Relaxed structures from a DFT study of the aqueous equilibrium [Ce(NH2OH)(H2O)7]³⁺ ⇌ [Ce(NH2O)(H2O)6]²⁺ + H2O + H⁺; ligand, in any protonation state: hydroxylamine

They can include metastable forms and fragments. Learned potentials proposed many of the starting structures.

A dissolved species (1 Ce, 12 H, 1 N and 6 O atoms, charge +2, doublet), relaxed in B3LYP-D4 in a continuum of water:
20
pbc="F F F"
Ce -0.493 -0.182 0.681
N 2.216 1.174 -0.887
O 1.672 0.773 0.32
H 1.485 1.157 -1.627
H 2.988 0.555 -1.179
O -1.658 2.104 0.896
O -0.382 -1.248 3.005
O -0.386 0.68 -1.838
O -2.328 -1.183 -0.028
O 0.718 -2.19 -0.382
H -0.796 -2.116 3.14
H -1.163 2.908 0.671
H -0.996 1.409 -2.04
H 0.29 -3.061 -0.352
H -2.8 -1.479 -0.818
H -0.562 0.005 -2.513
H 2.595 2.132 -0.827
H 1.644 -2.346 -0.138
H 0.481 -1.301 3.448
H -2.525 2.206 0.47

A dissolved species (1 Ce, 14 H, 1 N and 7 O atoms, charge +2, doublet), relaxed in B3LYP-D4 in a continuum of water:
23
pbc="F F F"
Ce -0.117 0.023 0.104
N -2.947 0.959 -1.861
O -1.798 0.582 -1.119
H -2.769 1.911 -2.201
H -2.946 0.376 -2.705
O 0.542 2.4 0.885
O 2.123 -0.535 1.346
O -1.333 0.539 2.347
O -1.222 -2.173 0.977
O 1.448 1.058 -1.703
O 0.61 -1.922 -1.462
H 0.522 2.596 1.836
H 1.38 2.767 0.561
H 2.67 0.212 1.637
H 2.741 -1.16 0.935
H -1.842 -0.211 2.695
H -0.784 0.84 3.088
H -1.421 -2.836 0.295
H -0.71 -2.65 1.65
H 1.257 0.821 -2.624
H 2.395 0.878 -1.586
H 0.849 -2.764 -1.042
H 1.352 -1.711 -2.052

A dissolved species (1 Ce, 14 H, 1 N and 7 O atoms, charge +2, doublet), relaxed in B3LYP-D4 in a continuum of water:
23
pbc="F F F"
Ce 0 0.398 0.116
N 2.391 0.648 -2.35
O 1.612 1.013 -1.217
H 3.228 0.18 -1.984
H 1.87 -0.09 -2.837
O -1.398 2.592 0.138
O 0.504 1.645 2.328
O -1.804 -1.208 1.135
O 1.7 -0.986 1.512
O -1.771 0.202 -1.769
O 0.434 -1.822 -1.175
H -1.521 -1.824 1.83
H -1.842 -0.658 -2.212
H -1.907 2.786 0.942
H -0.19 2.195 2.725
H 1.359 -2.042 -1.369
H 1.891 -1.862 1.142
H 1.497 -1.141 2.448
H 0.9 1.153 3.065
H -2.683 0.468 -1.569
H -2.016 2.734 -0.597
H 0.049 -2.633 -0.809
H -2.307 -1.749 0.505

A dissolved species (1 Ce, 14 H, 1 N and 7 O atoms, charge +2, doublet), relaxed in B3LYP-D4 in a continuum of water:
23
pbc="F F F"
Ce 0.065 0.188 0.191
N 1.235 2.355 -0.304
O 0.13 2.421 0.592
H 2.078 2.697 0.168
H 1.056 2.966 -1.107
O -1.127 0.719 -2.063
O 1.571 -0.901 -1.647
O -2.401 0.709 0.88
O -0.253 -0.659 2.64
O 2.385 -0.155 1.309
O -1.18 -2.092 -0.254
H -1.323 -2.317 -1.187
H -1.789 0.06 -2.328
H 1.121 -1.226 -2.443
H -1.174 -0.807 2.906
H -2.744 1.552 0.543
H 3.16 -0.11 0.727
H 2.126 -1.639 -1.35
H -0.547 0.819 -2.835
H 0.222 -1.463 2.905
H 2.508 -0.959 1.839
H -3.076 0.05 0.65
H -2.046 -2.209 0.169

A dissolved species (1 Ce, 14 H, 1 N and 7 O atoms, charge +2, doublet), relaxed in B3LYP-D4 in a continuum of water:
23
pbc="F F F"
Ce 0.243 0.384 0.72
N 1.773 -1.496 -1.64
O 1.99 -0.726 -0.509
H 2.069 -2.473 -1.493
H 2.3 -1.134 -2.449
O -1.997 -0.037 2.008
O -0.985 -0.828 -1.35
O 1.706 1.172 2.143
O 0.771 1.945 -1.32
O 0.099 -2.097 1.499
O -1.154 2.61 0.888
H 2.399 1.485 2.734
H -0.779 3.41 0.487
H -2.664 0.668 2.004
H -1.623 -1.529 -1.144
H -0.755 -2.508 1.706
H 1.232 1.519 -2.06
H -2.079 2.587 0.596
H 0.762 -1.498 -1.887
H -2.488 -0.859 1.856
H 0.572 -2.744 0.952
H 0.028 2.423 -1.719
H -1.418 -0.273 -2.019

A dissolved species (1 Ce, 16 H, 1 N and 8 O atoms, charge +2, doublet), relaxed in B3LYP-D4 in a continuum of water:
26
pbc="F F F"
Ce 0.29 -0.465 -0.428
N -1.862 1.567 1.394
O -0.54 1.492 0.983
H -2.171 2.546 1.485
H -2.473 1.091 0.7
O -1.127 -1.72 1.37
O -0.099 -2.118 -1.837
O -2.338 -0.009 -0.887
O 2.117 1.197 0.641
O 2.379 -0.247 -1.985
O -0.068 1.818 -1.726
O 1.968 -1.897 0.931
H -2.003 1.112 2.309
H -0.833 -1.604 2.287
H -2.074 -1.511 1.379
H -0.395 -2.746 -2.505
H -2.476 0.477 -1.717
H -2.891 -0.802 -0.961
H 2.801 0.792 1.197
H 1.539 1.683 1.255
H 2.764 -1.084 -2.288
H 3.118 0.254 -1.603
H 0.741 2.26 -2.026
H -0.303 2.247 -0.877
H 1.7 -2.809 1.125
H 2.236 -1.523 1.786

A dissolved species (1 Ce, 14 H, 1 N and 7 O atoms, charge +2, doublet), relaxed in B3LYP-D4 in a continuum of water:
23
pbc="F F F"
Ce 0.036 0.247 0.005
N -0.904 1.845 -1.695
O -0.957 2.26 -0.335
H -1.854 1.816 -2.078
H -0.367 2.526 -2.239
O 1.781 1.173 1.72
O -1.183 0.665 2.279
O 0.604 -1.982 1.281
O 2.25 0.825 -1.227
O 0.122 -1.301 -2.088
O -2.279 -0.897 -0.176
H 0.242 -2.249 -1.919
H 1.504 1.147 2.65
H 2.518 0.245 -1.957
H -2.771 -1.051 0.646
H -1.237 -0.097 2.879
H 0.255 -2.816 0.928
H -0.63 -1.245 -2.698
H 3.054 0.976 -0.705
H -2.091 1 2.213
H 2.679 0.805 1.709
H -2.312 -1.737 -0.66
H 1.54 -2.156 1.466

A dissolved species (1 Ce, 16 H, 1 N and 8 O atoms, charge +2, doublet), relaxed in B3LYP-D4 in a continuum of water:
26
pbc="F F F"
Ce 0.24 0.136 0.226
N -1.062 -2.106 -1.894
O -1.275 -1.689 -0.583
H -0.277 -1.505 -2.29
H -1.911 -1.993 -2.467
O 0.279 2.54 -0.791
O -0.07 1.898 2.177
O 0.822 -0.295 -1.939
O -2.32 0.736 -0.03
O -0.847 -1.056 2.323
O 2.666 1.066 0.601
O 1.773 -1.862 0.902
H 1.333 0.2 -2.594
H -0.271 3.198 -0.338
H -2.43 -0.155 -0.429
H 2.24 -2.284 0.163
H -0.959 2.28 2.256
H -1.32 -0.469 2.932
H 2.947 1.75 -0.028
H -0.794 -3.1 -1.93
H 1.313 -2.585 1.357
H 0.036 2.604 -1.728
H -1.487 -1.748 2.09
H -2.535 1.369 -0.733
H 3.381 0.41 0.601
H 0.529 2.661 2.147

A dissolved species (1 Ce, 16 H, 1 N and 8 O atoms, charge +2, doublet), relaxed in B3LYP-D4 in a continuum of water:
26
pbc="F F F"
Ce 0.043 -0.024 0.028
N 1.926 -1.693 0.006
O 2.021 -0.673 0.993
H 2.753 -1.663 -0.598
H 1.907 -2.609 0.462
O -2.48 0.523 0.792
O -1.487 -2.007 -0.782
O 0.229 -0.432 -2.576
O 0.307 1.65 2.004
O -0.614 -1.584 2.057
O 1.86 1.671 -0.899
O -1.056 2.088 -1.133
H -3.102 -0.211 0.665
H -2.589 0.786 1.72
H -1.212 -2.325 -1.656
H -1.494 -2.792 -0.213
H 0.015 0.343 -3.119
H 1.105 -0.719 -2.879
H 0.079 2.571 1.802
H 1.192 1.689 2.4
H -1.525 -1.474 2.373
H -0.056 -1.459 2.841
H 2.752 1.368 -0.666
H 1.879 1.797 -1.86
H -1.885 2.251 -0.654
H -0.57 2.927 -1.108

A dissolved species (1 Ce, 18 H, 1 N and 9 O atoms, charge +2, doublet), relaxed in B3LYP-D4 in a continuum of water:
29
pbc="F F F"
Ce 0.075 0.173 0.258
N -1.517 -1.484 -2.173
O -1.581 -1.462 -0.782
H -2.458 -1.486 -2.59
H -1.022 -2.322 -2.511
O 1.47 -1.734 -0.905
O -0.08 0.739 -2.047
O 2.356 1.101 -1.077
O -0.024 2.776 0.353
O 2.226 0.082 1.75
O -0.346 -2.097 1.559
O -0.532 0.899 2.714
O -2.511 0.731 0.417
H -0.983 -0.608 -2.47
H 1.562 -2.548 -0.386
H 2.377 -1.447 -1.095
H -0.578 1.541 -2.263
H 2.577 2.021 -0.869
H 1.621 1.148 -1.742
H 0.604 3.23 -0.231
H 0.126 3.155 1.234
H 3.013 0.118 1.184
H 2.338 -0.715 2.292
H -0.87 -2.033 2.372
H -0.949 -2.47 0.888
H -1.459 0.757 2.964
H -0.01 0.503 3.429
H -2.79 1.491 -0.115
H -2.634 -0.06 -0.158

A dissolved species (1 Ce, 18 H, 1 N and 9 O atoms, charge +2, doublet), relaxed in B3LYP-D4 in a continuum of water:
29
pbc="F F F"
Ce -0.018 0.356 -0.029
N 0.157 -2.962 0.452
O 0.938 -1.87 -0.025
H 0.786 -3.597 0.954
H -0.175 -3.487 -0.364
O -0.341 2.049 -2.011
O -1.3 -1.138 1.59
O 1.937 -0.238 1.789
O -1.383 -0.999 -1.783
O 1.811 -0.21 -1.865
O -2.503 1.225 -0.14
O 1.768 2.249 0.169
O -0.571 1.86 2.047
H -1.282 2.2 -2.195
H 0.047 1.784 -2.86
H -2.26 -1.186 1.473
H -0.916 -2.034 1.272
H 1.591 -0.357 2.687
H 1.794 -1.106 1.331
H -0.851 -1.627 -2.297
H -1.848 -0.46 -2.443
H 2.689 0.176 -1.724
H 1.862 -1.124 -1.512
H -2.767 1.62 0.706
H -3.177 0.553 -0.329
H 2.087 2.635 -0.662
H 2.558 1.902 0.614
H -0.807 1.361 2.845
H 0.174 2.423 2.311

A dissolved species (1 Ce, 16 H, 1 N and 8 O atoms, charge +2, doublet), relaxed in B3LYP-D4 in a continuum of water:
26
pbc="F F F"
Ce -0.093 -0.049 0.139
N 0.021 0.682 2.539
O -1.044 -0.204 2.214
H 0.604 0.26 3.268
H -0.363 1.554 2.913
O 1.994 -1.211 1.219
O -0.562 -2.651 0.077
O 1.848 1.662 -0.221
O -2.602 -0.529 -0.517
O -0.395 1.028 -2.301
O -1.343 2.259 0.304
O 1.324 -1.254 -1.843
H 2.587 -0.651 1.744
H 2.569 -1.653 0.574
H -1.312 -2.921 0.63
H 0.186 -3.18 0.397
H 1.61 2.433 -0.759
H 2.245 2.028 0.584
H -2.724 -0.967 -1.374
H -3.133 0.281 -0.572
H 0.069 0.383 -2.86
H -1.306 1.043 -2.635
H -2.182 2.246 0.79
H -1.55 2.673 -0.549
H 2.268 -1.037 -1.903
H 1.286 -2.223 -1.858

A dissolved species (1 Ce, 14 H, 1 N and 7 O atoms, charge +2, doublet), relaxed in B3LYP-D4 in a continuum of water:
23
pbc="F F F"
Ce -0.019 0.133 0.569
N 0.576 2.067 -2.162
O 1.147 1.498 -1.036
H 0.431 3.082 -2.041
H 1.176 1.938 -2.991
O -1.561 0.326 -1.581
O 2.219 0.895 1.675
O 0.607 -1.461 2.565
O -1.354 1.626 1.455
O 0.639 -1.908 -0.961
O -1.934 -1.62 0.946
H -2.459 0.658 -1.423
H 2.692 0.271 2.248
H 0.881 -2.733 -0.511
H -2.83 -1.247 0.922
H -2.006 2.252 1.788
H 0.024 -2.234 2.622
H 1.346 -1.755 -1.609
H -0.347 1.627 -2.354
H 2.888 1.246 1.066
H -1.952 -2.354 0.311
H 1.51 -1.816 2.599
H -1.674 -0.49 -2.096

A dissolved species (1 Ce, 12 H, 1 N and 6 O atoms, charge +2, doublet), relaxed in B3LYP-D4 in a continuum of water:
20
pbc="F F F"
Ce 0.309 0.178 -0.287
N -2.606 -1.29 -0.122
O -1.289 -1.497 0.277
H -2.932 -2.049 -0.738
H -2.637 -0.37 -0.645
O 2.44 1.674 -0.205
O 1.573 -1.228 1.513
O -0.271 1.702 1.709
O 1.307 -0.622 -2.507
O -1.614 0.925 -1.196
H 3.266 1.321 -0.574
H 0.702 -0.848 -3.232
H -1.218 1.822 1.886
H -1.953 1.796 -1.444
H 1.047 -1.671 2.199
H -3.239 -1.251 0.69
H 2.325 -0.83 1.981
H 2.692 2.098 0.631
H 0.122 1.465 2.565
H 1.976 -1.325 -2.498
